Relaxed surfaces of OsTi5 (C2/m)

Miller indices refer to the conventional cell with roughly a = 9.7 Å, b = 4.5 Å, c = 5.5 Å, beta = 125.5°. A slab's termination, or an adsorbate's site, needn't be the most stable one. Unless it was free, the lattice is the bulk crystal's, which may come from another functional.

A (010) slab (5 Os and 25 Ti atoms), relaxed in r2SCAN:
30
Lattice="5.4982 0 0 0.0945 7.9442 0 0 0 23.6037" pbc="T T F"
Ti 4.694 2.36 7.264
Ti 0.899 5.584 7.264
Ti 2.749 0 7.455
Ti 1.923 2.751 7.525
Ti 3.67 5.194 7.525
Os 0 0 7.568
Ti 3.58 1.518 9.534
Ti 0.047 3.972 9.498
Ti 2.012 6.426 9.534
Ti 0.873 1.255 9.594
Os 2.796 3.972 9.578
Ti 4.72 6.689 9.594
Os 0 0 11.802
Ti 2.749 0 11.802
Ti 4.722 2.416 11.802
Ti 1.908 2.767 11.802
Ti 3.685 5.177 11.802
Ti 0.871 5.529 11.802
Ti 0.873 1.255 14.01
Os 2.796 3.972 14.026
Ti 4.72 6.689 14.01
Ti 3.58 1.518 14.069
Ti 0.047 3.972 14.106
Ti 2.012 6.426 14.069
Os 0 0 16.036
Ti 2.749 0 16.149
Ti 1.923 2.751 16.079
Ti 3.67 5.194 16.079
Ti 4.694 2.36 16.34
Ti 0.899 5.584 16.34

A (001) slab (3 Os and 15 Ti atoms), relaxed in r2SCAN with the first 6 atoms held:
18
Lattice="4.4519 0 0 2.2259 4.8577 0 0 0 26.1858" pbc="T T F"
Ti 4.452 0.05 11.846
Ti 2.226 1.863 11.897
Os 4.452 3.385 11.871
Ti 2.226 0.033 13.899
Ti 4.452 1.803 14.119
Ti 2.226 3.573 14.34
Ti 4.452 0.302 7.437
Ti 4.452 3.128 7.386
Os 2.226 1.679 7.569
Ti 2.226 3.269 9.41
Ti 2.226 0.106 9.604
Ti 4.452 1.843 9.812
Os 4.452 0.236 16.359
Ti 2.226 1.755 16.353
Ti 4.452 3.559 16.404
Ti 4.452 1.721 18.415
Ti 2.226 3.513 18.425
Ti 2.226 0.418 18.828

A (20-1) slab (6 Os and 30 Ti atoms), relaxed in r2SCAN:
36
Lattice="5.2946 0 0 -1.5513 8.0786 0 0 0 28.3385" pbc="T T F"
Ti -0.062 7.409 7.659
Ti 4.256 0.537 8.308
Ti 0.643 4.549 8.324
Ti 3.449 5.713 8.813
Ti 1.669 1.747 8.883
Os 1.241 6.752 9.648
Os 4.743 2.721 9.701
Ti 2.449 3.79 10.31
Ti -1.024 7.831 10.283
Ti 3.285 0.963 11.03
Ti -0.185 4.949 11.054
Ti 0.816 2.078 11.915
Ti 2.674 6.115 11.909
Ti 3.583 3.244 12.731
Ti 0.172 7.283 12.737
Ti 4.399 0.407 13.469
Ti 0.974 4.459 13.478
Os 2.192 1.435 14.175
Os 4.057 5.483 14.164
Ti -0.02 2.458 14.86
Ti 1.85 6.51 14.87
Ti 2.666 3.673 15.608
Ti -0.769 7.713 15.602
Ti 3.575 0.803 16.43
Ti 0.138 4.84 16.423
Ti 1.139 1.969 17.285
Ti 2.963 5.955 17.309
Ti 3.8 3.127 18.029
Ti 0.427 7.165 18.056
Os 1.506 4.197 18.638
Os 5.007 0.166 18.691
Ti 2.8 1.204 19.526
Ti -0.715 5.171 19.455
Ti 0.311 2.369 20.015
Ti 1.993 6.381 20.03
Ti -0.535 7.587 20.68

A (10-1) slab (5 Os and 25 Ti atoms), relaxed in r2SCAN:
30
Lattice="4.4519 0 0 0 7.9448 0 0 0 27.4604" pbc="T T F"
Ti 2.226 1.682 7.427
Ti 0 4.992 7.429
Os 2.226 3.932 8.393
Ti 0 7.942 8.468
Ti 2.226 6.396 8.859
Ti 0 2.675 9.059
Ti 2.226 1.184 10.063
Ti 0 5.454 10.121
Ti 2.226 3.909 11.035
Os 0 7.868 10.995
Ti 0 2.334 11.808
Ti 2.226 6.629 11.843
Ti 0 5.127 12.848
Ti 2.226 1.476 12.912
Os 2.226 3.874 13.73
Ti 0 7.847 13.73
Ti 2.226 6.273 14.549
Ti 0 2.622 14.613
Ti 2.226 1.12 15.617
Ti 0 5.414 15.652
Ti 2.226 3.84 16.425
Os 0 7.826 16.466
Ti 0 2.294 17.339
Ti 2.226 6.565 17.397
Ti 0 5.074 18.401
Ti 2.226 1.353 18.602
Ti 0 7.751 18.993
Os 2.226 3.817 19.067
Ti 0 2.757 20.032
Ti 2.226 6.066 20.033

A (31-2) slab (5 Os and 25 Ti atoms), relaxed in r2SCAN:
30
Lattice="5.2946 0 0 1.2545 8.1619 0 0 0 23.8083" pbc="T T F"
Ti 4.069 2.149 7.344
Ti 4.957 4.681 7.391
Ti 2.253 5.811 7.391
Ti 1.422 0.752 7.538
Os 1.827 3.315 7.625
Ti 5.208 7.503 7.627
Ti 3.047 1.256 9.639
Ti 0.424 2.65 9.608
Ti 3.288 4.071 9.65
Ti 3.459 6.862 9.561
Os 0.002 0.013 9.674
Ti 6.083 5.49 9.712
Ti 5.145 7.451 11.838
Ti 1.403 0.726 11.904
Ti 1.586 3.56 11.904
Os 4.677 4.807 11.904
Ti 2.474 6.055 11.904
Ti 4.21 2.163 11.97
Os 2.804 1.439 14.134
Ti 3.271 4.125 14.097
Ti 5.054 0.197 14.169
Ti 0.601 2.752 14.247
Ti 6.067 5.544 14.158
Ti 3.637 6.964 14.2
Ti 4.147 2.112 16.181
Os 2.233 6.299 16.183
Ti 1.384 0.701 16.27
Ti 1.807 3.804 16.417
Ti 4.398 4.934 16.418
Ti 5.286 7.466 16.464

A (110) slab (4 Os and 20 Ti atoms), relaxed in r2SCAN:
24
Lattice="5.2946 0 0 -2.4888 4.7284 0 0 0 29.032" pbc="T T F"
Ti 1.365 1.422 7.492
Ti 2.199 4.07 7.541
Ti -0.426 3.464 8.668
Os 3.416 1.089 8.796
Ti 0.417 0.668 9.791
Ti 2.006 2.955 9.969
Ti 2.938 0.353 11.289
Ti -0.656 2.61 11.371
Os 1.543 2.226 12.57
Ti -2.342 4.595 12.586
Ti 3.75 1.824 13.735
Ti 0.149 4.089 13.917
Ti 1.082 1.464 15.115
Ti 2.776 3.729 15.297
Ti 3.572 0.958 16.446
Os -0.312 3.327 16.462
Ti 0.782 0.472 17.743
Ti 1.887 2.943 17.661
Ti -0.775 2.598 19.063
Ti 3.303 0.157 19.241
Os -2.185 4.464 20.236
Ti 1.656 2.089 20.364
Ti 4.327 1.483 21.491
Ti -0.134 4.131 21.54

A (310) slab (5 Os and 25 Ti atoms), relaxed in r2SCAN:
30
Lattice="5.4982 0 0 -2.7018 7.7699 0 0 0 24.234" pbc="T T F"
Ti -1.949 6.494 7.364
Ti 4.692 1.348 7.585
Ti 2.735 3.821 7.675
Ti 0.877 6.31 7.748
Ti 1.922 1.03 7.758
Os -0.079 3.87 7.776
Ti 0.793 2.558 9.655
Ti -0.905 5.093 9.768
Os -0.014 7.634 9.845
Ti 2.739 7.666 9.82
Ti 3.569 2.416 9.929
Ti 1.919 4.947 10.039
Ti 0.801 6.415 11.904
Ti 1.801 1.159 12.034
Ti -0.047 3.709 12.117
Os 2.702 3.709 12.117
Ti -1.896 6.258 12.2
Ti 4.602 1.003 12.33
Ti 3.485 2.471 14.195
Ti 1.835 5.001 14.305
Ti -0.037 7.521 14.414
Os 2.716 7.553 14.389
Ti 0.81 2.324 14.466
Ti -0.887 4.859 14.579
Ti 4.527 1.108 16.486
Os -0.015 3.547 16.458
Ti -2.017 6.388 16.476
Ti 2.668 3.597 16.559
Ti 0.712 6.069 16.649
Ti 1.854 0.923 16.87

A (40-1) slab (10 Os and 50 Ti atoms), relaxed in r2SCAN:
60
Lattice="8.9037 0 0 2.2259 9.1114 0 0 0 26.6846" pbc="T T F"
Os 2.224 9.097 7.753
Ti 4.389 6.65 7.914
Ti 8.965 6.656 7.912
Ti 2.216 4.606 8.398
Ti 6.685 4.634 8.403
Ti 8.899 2.38 8.603
Ti 4.457 2.471 8.719
Ti 2.179 0.24 8.871
Ti 6.727 0.242 8.873
Ti 6.671 7.354 9.105
Ti 2.228 7.29 9.283
Os 4.457 4.921 9.732
Os 8.9 4.938 9.717
Ti 2.234 2.579 10.298
Ti 6.67 2.583 10.309
Ti 8.903 0.512 10.65
Ti 4.453 0.525 10.671
Ti 4.497 7.439 10.925
Ti 8.86 7.446 10.925
Ti 6.692 5.229 11.246
Ti 2.214 5.205 11.256
Ti 4.453 3.161 11.586
Ti 8.904 3.162 11.561
Os 2.223 0.787 12.144
Os 6.68 0.785 12.154
Ti 2.223 7.488 12.707
Ti 6.682 7.483 12.729
Ti 4.455 5.467 13.048
Ti 8.901 5.466 13.044
Ti 2.211 3.258 13.345
Ti 6.693 3.261 13.34
Ti 4.449 1.051 13.637
Ti 8.906 1.052 13.64
Ti 4.447 8.146 13.955
Ti 8.907 8.141 13.978
Os 2.224 5.733 14.531
Os 6.681 5.731 14.54
Ti 4.451 3.357 15.098
Ti 8.904 3.357 15.123
Ti 2.212 1.289 15.439
Ti 6.69 1.313 15.428
Ti 2.27 8.183 15.76
Ti 6.633 8.191 15.76
Ti 4.451 5.993 16.013
Ti 8.905 6.006 16.035
Ti 2.234 3.935 16.376
Ti 6.669 3.939 16.386
Os 4.447 1.597 16.952
Os 8.908 1.58 16.968
Ti 8.902 8.34 17.402
Ti 4.459 8.276 17.58
Ti 2.177 6.276 17.812
Ti 6.725 6.279 17.813
Ti 4.446 4.047 17.966
Ti 8.908 4.138 18.082
Ti 2.218 1.884 18.282
Ti 6.688 1.913 18.287
Ti 6.74 8.979 18.771
Ti 11.069 8.974 18.772
Os 8.906 6.532 18.932

A (30-1) slab (7 Os and 35 Ti atoms), relaxed in r2SCAN:
42
Lattice="4.4519 0 0 0 13.4893 0 0 0 24.7086" pbc="T T F"
Ti 0 11.144 7.502
Ti 2.226 13.377 7.48
Ti 0 2.156 7.642
Ti 0 6.546 7.606
Ti 2.226 4.366 7.684
Os 2.226 9.157 7.931
Ti 2.226 6.846 8.907
Os 0 4.417 9.034
Ti 0 8.925 9.098
Ti 2.226 1.938 9.163
Ti 2.226 11.239 9.226
Ti 0 13.376 9.201
Ti 0 2.364 10.59
Ti 2.226 4.409 10.599
Ti 0 6.628 10.69
Ti 2.226 8.856 10.842
Os 2.226 13.431 10.779
Ti 0 10.99 10.952
Ti 2.226 11.355 12.247
Ti 0 13.441 12.281
Ti 2.226 2.142 12.354
Ti 0 4.333 12.428
Os 0 8.887 12.354
Ti 2.226 6.419 12.461
Ti 0 6.784 13.757
Os 2.226 4.343 13.93
Ti 2.226 8.918 13.867
Ti 0 11.146 14.019
Ti 0 1.921 14.119
Ti 2.226 13.366 14.11
Ti 2.226 2.347 15.545
Ti 0 4.399 15.508
Ti 2.226 6.535 15.483
Ti 0 8.849 15.61
Os 0 13.357 15.675
Ti 2.226 10.928 15.802
Os 2.226 8.617 16.778
Ti 2.226 13.408 17.025
Ti 0 2.129 17.067
Ti 0 11.228 17.103
Ti 2.226 4.398 17.228
Ti 0 6.63 17.207

A (011) slab (7 Os and 35 Ti atoms), relaxed in r2SCAN:
42
Lattice="7.0745 0 0 -2.728 8.6889 0 0 0 24.5007" pbc="T T F"
Ti -1.88 6.406 7.394
Ti 2.217 0.664 7.648
Ti 6.333 2.059 7.622
Ti 3.632 3.437 7.6
Ti 2.197 7.933 7.615
Os 0.69 5.161 7.904
Ti 1.38 3.007 8.908
Os 4.286 1.384 9.017
Ti -1.353 4.357 9.119
Ti 2.962 5.714 9.065
Ti -2.598 8.406 9.082
Ti 0.045 7.128 9.199
Ti 2.208 8.076 10.521
Ti 2.17 0.766 10.682
Ti -0.654 2.084 10.665
Ti 3.538 3.433 10.67
Os 5.031 6.456 10.698
Ti 0.856 4.811 10.769
Ti 5.646 4.445 12.098
Ti 2.947 5.81 12.223
Os 1.472 2.803 12.25
Ti 0.108 7.147 12.25
Ti 4.343 8.485 12.278
Ti 4.372 1.161 12.403
Ti 2.087 0.795 13.732
Ti -0.595 2.173 13.831
Ti 3.597 3.522 13.836
Ti 0.773 4.84 13.819
Os 2.259 7.838 13.803
Ti 5.082 6.218 13.979
Ti 0.17 7.167 15.301
Ti 4.296 1.249 15.382
Ti 2.813 5.888 15.418
Ti 4.328 8.58 15.436
Os 5.731 4.222 15.483
Ti 1.563 2.599 15.593
Os 2.253 0.444 16.596
Ti 6.386 2.169 16.9
Ti 3.685 3.547 16.879
Ti 0.726 4.941 16.853
Ti -1.982 6.362 16.886
Ti 2.095 7.889 17.107

A (111) slab (10 Os and 50 Ti atoms), relaxed in r2SCAN:
60
Lattice="5.3434 0 0 -2.0456 14.0004 0 0 0 27.6964" pbc="T T F"
Os 0.096 0.007 7.738
Ti 3.149 3.942 8.004
Ti 2.103 10.974 8.014
Ti 2.222 1.083 8.294
Ti 1.21 8.126 8.419
Ti -0.702 12.046 8.727
Ti 0.407 4.965 8.792
Ti 4.875 2.082 9.029
Ti 3.784 9.082 9.068
Ti 2.954 6.251 9.278
Ti 1.902 13.172 9.383
Os 1.862 3.107 9.949
Os 0.827 10.109 9.942
Ti 0.786 0.039 10.555
Ti -0.204 6.984 10.572
Ti 4.156 4.186 10.804
Ti 3.126 11.151 10.847
Ti 2.268 8.141 11.24
Ti 3.289 1.157 11.277
Ti 1.418 5.146 11.654
Ti 0.371 12.154 11.668
Ti 0.459 2.28 11.914
Ti -0.575 9.268 11.882
Os 2.689 13.211 12.544
Os 3.71 6.203 12.554
Ti 2.614 3.126 13.189
Ti 1.588 10.119 13.195
Ti 1.698 0.264 13.464
Ti 0.675 7.257 13.458
Ti -0.196 4.255 13.848
Ti -1.218 11.256 13.848
Ti 4.277 1.254 14.238
Ti 3.254 8.246 14.233
Ti 2.338 5.385 14.507
Ti 1.318 12.392 14.502
Os 1.242 2.308 15.143
Os 0.217 9.3 15.153
Ti -0.85 6.23 15.783
Ti -1.861 13.243 15.815
Ti 3.534 3.365 16.043
Ti 2.535 10.357 16.029
Ti 1.663 7.354 16.42
Ti 2.684 0.37 16.457
Ti -0.219 11.36 16.849
Ti 0.797 4.325 16.892
Ti -0.187 1.526 17.124
Ti -1.177 8.472 17.142
Os 3.09 5.404 17.748
Os 2.079 12.402 17.755
Ti 1.005 9.34 18.313
Ti 1.998 2.26 18.418
Ti -0.877 13.429 18.629
Ti 0.077 6.429 18.667
Ti 4.545 3.546 18.905
Ti 3.609 10.465 18.97
Ti 3.742 0.385 19.277
Ti 2.73 7.428 19.402
Ti 1.803 4.568 19.693
Ti 0.804 11.537 19.682
Os -0.487 8.503 19.959
